Relaxed surfaces of GeSe2Pa3 (Immm)

Miller indices refer to the conventional cell with roughly a = 4.1 Å, b = 12.2 Å, c = 5.8 Å. A slab's termination, or an adsorbate's site, needn't be the most stable one. Unless it was free, the lattice is the bulk crystal's, which may come from another functional.

A (130) slab (5 Ge, 15 Pa and 10 Se atoms), relaxed in r2SCAN+D4:
30
Lattice="5.7522 0 0 -2.8761 8.6466 0 0 0 27.0344" pbc="T T F"
Se 2.876 0.053 7.511
Ge 0 2.932 7.503
Se 2.876 5.808 7.501
Pa 0 0.063 7.939
Pa 2.876 2.931 7.923
Pa 0 5.79 7.951
Pa 0 8.607 10.549
Pa 0 2.841 10.552
Pa 2.876 5.732 10.565
Se 2.876 2.834 10.688
Se 0 5.734 10.71
Ge 2.876 8.607 10.712
Se 0 2.771 13.528
Pa 2.876 2.765 13.511
Pa 0 5.646 13.517
Ge 2.876 5.646 13.517
Se 0 8.52 13.506
Pa 2.876 8.526 13.523
Ge 2.876 2.684 16.323
Se 0 5.557 16.325
Se 2.876 8.458 16.346
Pa 0 2.684 16.485
Pa 2.876 5.559 16.469
Pa 0 8.45 16.482
Pa 2.876 2.581 19.096
Pa 0 5.501 19.083
Pa 2.876 8.36 19.112
Se 0 2.591 19.524
Se 2.876 5.483 19.533
Ge 0 8.359 19.531
